Relaxed surfaces of NiGa (Pm-3m)

Miller indices refer to the conventional cell with roughly a = 2.9 Å. A slab's termination, or an adsorbate's site, needn't be the most stable one. Unless it was free, the lattice is the bulk crystal's, which may come from another functional.

A (110) slab with N added as an adsorbate (20 Ga, 1 N and 20 Ni atoms), relaxed in r2SCAN with the first 24 atoms held:
41
Lattice="5.7557 4.0699 0 -5.7557 4.0699 0 0 0 22.1198" pbc="T T F"
Ga -4.317 4.07 5.601
Ga -1.439 4.07 5.601
Ga 1.439 4.07 5.601
Ga 4.317 4.07 5.601
Ni -2.878 2.035 5.838
Ni 0 2.035 5.838
Ni 2.878 2.035 5.838
Ni 0 6.105 5.838
Ni 0 0 7.819
Ga -1.439 2.035 7.759
Ga 1.439 2.035 7.759
Ni -2.878 4.07 7.819
Ni 0 4.07 7.819
Ni 2.878 4.07 7.819
Ga -1.439 6.105 7.759
Ga 1.439 6.105 7.759
Ni -2.878 2.035 9.81
Ni 0 2.035 9.81
Ni 2.878 2.035 9.81
Ga -4.317 4.07 9.81
Ga -1.439 4.07 9.81
Ga 1.439 4.07 9.81
Ga 4.317 4.07 9.81
Ni 0 6.105 9.81
Ga 1.478 2.035 11.82
Ni -2.852 4.058 11.833
Ni -0.026 4.058 11.833
Ni 2.904 4.082 11.833
Ni 5.729 4.082 11.833
Ga -1.439 6.105 11.819
Ga 1.4 6.105 11.82
Ga -1.439 2.035 11.92
Ni -2.843 6.105 13.809
Ni -0.035 6.105 13.809
Ni 0.284 2.035 13.865
Ni 2.594 6.105 13.865
Ga -4.317 4.07 14.086
Ga -1.439 4.077 14.065
Ga 1.439 4.07 14.086
Ga 4.317 4.063 14.065
N -1.439 2.035 14.465

A (110) slab with N added as an adsorbate (20 Ga, 1 N and 20 Ni atoms), relaxed in r2SCAN with the first 24 atoms held:
41
Lattice="5.7557 4.0699 0 -5.7557 4.0699 0 0 0 22.1198" pbc="T T F"
Ga -4.317 4.07 5.601
Ga -1.439 4.07 5.601
Ga 1.439 4.07 5.601
Ga 4.317 4.07 5.601
Ni -2.878 2.035 5.838
Ni 0 2.035 5.838
Ni 2.878 2.035 5.838
Ni 0 6.105 5.838
Ni 0 0 7.819
Ga -1.439 2.035 7.759
Ga 1.439 2.035 7.759
Ni -2.878 4.07 7.819
Ni 0 4.07 7.819
Ni 2.878 4.07 7.819
Ga -1.439 6.105 7.759
Ga 1.439 6.105 7.759
Ni -2.878 2.035 9.81
Ni 0 2.035 9.81
Ni 2.878 2.035 9.81
Ga -4.317 4.07 9.81
Ga -1.439 4.07 9.81
Ga 1.439 4.07 9.81
Ga 4.317 4.07 9.81
Ni 0 6.105 9.81
Ni 0 0.058 11.837
Ni -2.934 4.132 11.837
Ni 0 4.079 11.846
Ni 2.933 4.132 11.837
Ga -1.42 6.138 11.819
Ga 1.419 6.138 11.819
Ga -1.435 2.09 11.852
Ga 1.435 2.09 11.852
Ni -2.909 2.083 13.717
Ni 2.908 2.084 13.717
Ni 0 6.079 13.744
Ni 0 2.25 13.836
Ga -1.475 4.164 14.042
Ga 1.475 4.164 14.042
Ga -4.204 4.01 14.155
Ga 4.204 4.01 14.156
N 0 0.741 14.872

A (110) slab with O added as an adsorbate (20 Ga, 20 Ni and 1 O atoms), relaxed in r2SCAN with the first 24 atoms held:
41
Lattice="5.7557 4.0699 0 -5.7557 4.0699 0 0 0 22.1198" pbc="T T F"
Ga -4.317 4.07 5.601
Ga -1.439 4.07 5.601
Ga 1.439 4.07 5.601
Ga 4.317 4.07 5.601
Ni -2.878 2.035 5.838
Ni 0 2.035 5.838
Ni 2.878 2.035 5.838
Ni 0 6.105 5.838
Ni 0 0 7.819
Ga -1.439 2.035 7.759
Ga 1.439 2.035 7.759
Ni -2.878 4.07 7.819
Ni 0 4.07 7.819
Ni 2.878 4.07 7.819
Ga -1.439 6.105 7.759
Ga 1.439 6.105 7.759
Ni -2.878 2.035 9.81
Ni 0 2.035 9.81
Ni 2.878 2.035 9.81
Ga -4.317 4.07 9.81
Ga -1.439 4.07 9.81
Ga 1.439 4.07 9.81
Ga 4.317 4.07 9.81
Ni 0 6.105 9.81
Ga -1.379 2.051 11.848
Ga 1.439 2.052 11.831
Ni -5.708 4.061 11.837
Ni -2.925 4.061 11.837
Ni -0.017 4.112 11.839
Ni 2.895 4.112 11.839
Ga -1.499 6.121 11.848
Ga 1.439 6.11 11.846
Ni -2.755 2.05 13.756
Ni 0.1 2.186 13.839
Ni 2.778 2.186 13.839
Ni -0.123 6.12 13.756
Ga -1.461 4.108 13.996
Ga 4.338 4.108 13.996
Ga 1.439 4.277 13.969
Ga -4.317 3.773 14.219
O 1.439 1.386 14.96

A (110) slab with O added as an adsorbate (20 Ga, 20 Ni and 1 O atoms), relaxed in r2SCAN with the first 24 atoms held:
41
Lattice="5.7557 4.0699 0 -5.7557 4.0699 0 0 0 22.1198" pbc="T T F"
Ga -4.317 4.07 5.601
Ga -1.439 4.07 5.601
Ga 1.439 4.07 5.601
Ga 4.317 4.07 5.601
Ni -2.878 2.035 5.838
Ni 0 2.035 5.838
Ni 2.878 2.035 5.838
Ni 0 6.105 5.838
Ni 0 0 7.819
Ga -1.439 2.035 7.759
Ga 1.439 2.035 7.759
Ni -2.878 4.07 7.819
Ni 0 4.07 7.819
Ni 2.878 4.07 7.819
Ga -1.439 6.105 7.759
Ga 1.439 6.105 7.759
Ni -2.878 2.035 9.81
Ni 0 2.035 9.81
Ni 2.878 2.035 9.81
Ga -4.317 4.07 9.81
Ga -1.439 4.07 9.81
Ga 1.439 4.07 9.81
Ga 4.317 4.07 9.81
Ni 0 6.105 9.81
Ga -1.436 2.006 11.812
Ga 1.436 2.006 11.812
Ni -2.938 3.989 11.83
Ni 2.938 3.989 11.83
Ni 0 8.119 11.812
Ni 0 4.047 11.857
Ga -1.419 6.044 11.876
Ga 1.419 6.044 11.876
Ni 0 1.99 13.706
Ni -2.912 5.975 13.734
Ni 2.912 5.975 13.734
Ni 0 5.735 13.852
Ga -1.503 3.891 14.081
Ga 1.503 3.891 14.081
Ga -4.288 4.029 14.098
Ga 4.288 4.029 14.098
O 0 7.284 14.995

A (110) slab (20 Ga and 20 Ni atoms), relaxed in r2SCAN with the first 24 atoms held:
40
Lattice="5.7557 4.0699 0 -5.7557 4.0699 0 0 0 22.1198" pbc="T T F"
Ga -4.317 4.07 5.601
Ga -1.439 4.07 5.601
Ga 1.439 4.07 5.601
Ga 4.317 4.07 5.601
Ni -2.878 2.035 5.838
Ni 0 2.035 5.838
Ni 2.878 2.035 5.838
Ni 0 6.105 5.838
Ni 0 0 7.819
Ga -1.439 2.035 7.759
Ga 1.439 2.035 7.759
Ni -2.878 4.07 7.819
Ni 0 4.07 7.819
Ni 2.878 4.07 7.819
Ga -1.439 6.105 7.759
Ga 1.439 6.105 7.759
Ni -2.878 2.035 9.81
Ni 0 2.035 9.81
Ni 2.878 2.035 9.81
Ga -4.317 4.07 9.81
Ga -1.439 4.07 9.81
Ga 1.439 4.07 9.81
Ga 4.317 4.07 9.81
Ni 0 6.105 9.81
Ni 0.002 0.01 11.805
Ni -2.88 4.08 11.805
Ni -0.001 4.08 11.804
Ni 2.879 4.08 11.804
Ga -1.439 2.044 11.866
Ga 1.439 2.045 11.865
Ga -1.439 6.114 11.866
Ga 1.439 6.113 11.865
Ni 0 2.049 13.788
Ni 2.878 2.049 13.788
Ni -2.881 2.05 13.789
Ni 0.003 6.12 13.789
Ga -4.317 4.086 14.039
Ga -1.439 4.085 14.035
Ga 1.439 4.083 14.038
Ga 4.317 4.085 14.035

A (110) slab (20 Ga and 20 Ni atoms), relaxed in HSE06+D4 with the first 24 atoms held:
40
Lattice="5.7557 4.0699 0 -5.7557 4.0699 0 0 0 22.1198" pbc="T T F"
Ga -4.317 4.07 5.601
Ga -1.439 4.07 5.601
Ga 1.439 4.07 5.601
Ga 4.317 4.07 5.601
Ni -2.878 2.035 5.838
Ni 0 2.035 5.838
Ni 2.878 2.035 5.838
Ni 0 6.105 5.838
Ni 0 0 7.819
Ga -1.439 2.035 7.759
Ga 1.439 2.035 7.759
Ni -2.878 4.07 7.819
Ni 0 4.07 7.819
Ni 2.878 4.07 7.819
Ga -1.439 6.105 7.759
Ga 1.439 6.105 7.759
Ni -2.878 2.035 9.81
Ni 0 2.035 9.81
Ni 2.878 2.035 9.81
Ga -4.317 4.07 9.81
Ga -1.439 4.07 9.81
Ga 1.439 4.07 9.81
Ga 4.317 4.07 9.81
Ni 0 6.105 9.81
Ni 0 0 11.76
Ga -1.439 2.035 11.819
Ga 1.439 2.035 11.819
Ni -2.878 4.07 11.76
Ni 0 4.07 11.76
Ni 2.878 4.07 11.76
Ga -1.439 6.105 11.819
Ga 1.439 6.105 11.819
Ni -2.878 2.035 13.727
Ni 0 2.035 13.727
Ni 2.878 2.035 13.727
Ni 0 6.105 13.727
Ga -4.317 4.07 13.942
Ga -1.439 4.07 13.942
Ga 1.439 4.07 13.942
Ga 4.317 4.07 13.942

A (110) slab with N added as an adsorbate (20 Ga, 1 N and 20 Ni atoms), relaxed in HSE06+D4 with the first 24 atoms held:
41
Lattice="5.7557 4.0699 0 -5.7557 4.0699 0 0 0 22.1198" pbc="T T F"
Ga -4.317 4.07 5.601
Ga -1.439 4.07 5.601
Ga 1.439 4.07 5.601
Ga 4.317 4.07 5.601
Ni -2.878 2.035 5.838
Ni 0 2.035 5.838
Ni 2.878 2.035 5.838
Ni 0 6.105 5.838
Ni 0 0 7.819
Ga -1.439 2.035 7.759
Ga 1.439 2.035 7.759
Ni -2.878 4.07 7.819
Ni 0 4.07 7.819
Ni 2.878 4.07 7.819
Ga -1.439 6.105 7.759
Ga 1.439 6.105 7.759
Ni -2.878 2.035 9.81
Ni 0 2.035 9.81
Ni 2.878 2.035 9.81
Ga -4.317 4.07 9.81
Ga -1.439 4.07 9.81
Ga 1.439 4.07 9.81
Ga 4.317 4.07 9.81
Ni 0 6.105 9.81
Ga 1.476 2.035 11.756
Ni -2.845 4.076 11.794
Ni -0.033 4.076 11.794
Ni 2.911 4.064 11.794
Ni 5.723 4.064 11.794
Ga -1.439 6.105 11.752
Ga 1.402 6.105 11.756
Ga -1.439 2.035 11.885
Ni -2.823 6.105 13.75
Ni -0.055 6.105 13.75
Ni 0.343 2.035 13.795
Ni 2.534 6.105 13.795
Ga -4.317 4.07 13.983
Ga -1.439 4.079 14.006
Ga 1.439 4.07 13.983
Ga 4.317 4.061 14.006
N -1.439 2.035 14.163

A (110) slab with O added as an adsorbate (20 Ga, 20 Ni and 1 O atoms), relaxed in HSE06+D4 with the first 24 atoms held:
41
Lattice="5.7557 4.0699 0 -5.7557 4.0699 0 0 0 22.1198" pbc="T T F"
Ga -4.317 4.07 5.601
Ga -1.439 4.07 5.601
Ga 1.439 4.07 5.601
Ga 4.317 4.07 5.601
Ni -2.878 2.035 5.838
Ni 0 2.035 5.838
Ni 2.878 2.035 5.838
Ni 0 6.105 5.838
Ni 0 0 7.819
Ga -1.439 2.035 7.759
Ga 1.439 2.035 7.759
Ni -2.878 4.07 7.819
Ni 0 4.07 7.819
Ni 2.878 4.07 7.819
Ga -1.439 6.105 7.759
Ga 1.439 6.105 7.759
Ni -2.878 2.035 9.81
Ni 0 2.035 9.81
Ni 2.878 2.035 9.81
Ga -4.317 4.07 9.81
Ga -1.439 4.07 9.81
Ga 1.439 4.07 9.81
Ga 4.317 4.07 9.81
Ni 0 6.105 9.81
Ga -1.43 1.997 11.771
Ga 1.43 1.997 11.771
Ni -2.94 3.978 11.797
Ni 2.94 3.978 11.797
Ni 0 4.06 11.835
Ga -1.424 6.045 11.816
Ga 1.424 6.045 11.816
Ni 0 8.112 11.759
Ni 0 1.996 13.657
Ni -2.894 5.957 13.679
Ni 2.894 5.957 13.679
Ni 0 5.748 13.793
Ga -1.5 3.877 13.978
Ga 1.5 3.877 13.978
Ga -4.308 4.046 14.017
Ga 4.308 4.046 14.017
O 0 7.285 14.915

A (110) slab with O added as an adsorbate (20 Ga, 20 Ni and 1 O atoms), relaxed in HSE06+D4 with the first 24 atoms held:
41
Lattice="5.7557 4.0699 0 -5.7557 4.0699 0 0 0 22.1198" pbc="T T F"
Ga -4.317 4.07 5.601
Ga -1.439 4.07 5.601
Ga 1.439 4.07 5.601
Ga 4.317 4.07 5.601
Ni -2.878 2.035 5.838
Ni 0 2.035 5.838
Ni 2.878 2.035 5.838
Ni 0 6.105 5.838
Ni 0 0 7.819
Ga -1.439 2.035 7.759
Ga 1.439 2.035 7.759
Ni -2.878 4.07 7.819
Ni 0 4.07 7.819
Ni 2.878 4.07 7.819
Ga -1.439 6.105 7.759
Ga 1.439 6.105 7.759
Ni -2.878 2.035 9.81
Ni 0 2.035 9.81
Ni 2.878 2.035 9.81
Ga -4.317 4.07 9.81
Ga -1.439 4.07 9.81
Ga 1.439 4.07 9.81
Ga 4.317 4.07 9.81
Ni 0 6.105 9.81
Ga -1.389 2.048 11.811
Ga 1.439 2.041 11.789
Ni -5.705 4.057 11.787
Ni -2.929 4.057 11.787
Ni -0.01 4.103 11.791
Ni 2.888 4.103 11.791
Ga -1.488 6.118 11.811
Ga 1.439 6.107 11.788
Ni -2.795 2.016 13.702
Ni -0.083 6.086 13.702
Ni 0.089 2.153 13.781
Ni 2.788 2.153 13.781
Ga -1.457 4.079 13.898
Ga 4.335 4.079 13.898
Ga 1.439 4.222 13.899
Ga -4.317 3.789 14.104
O 1.439 1.371 14.885
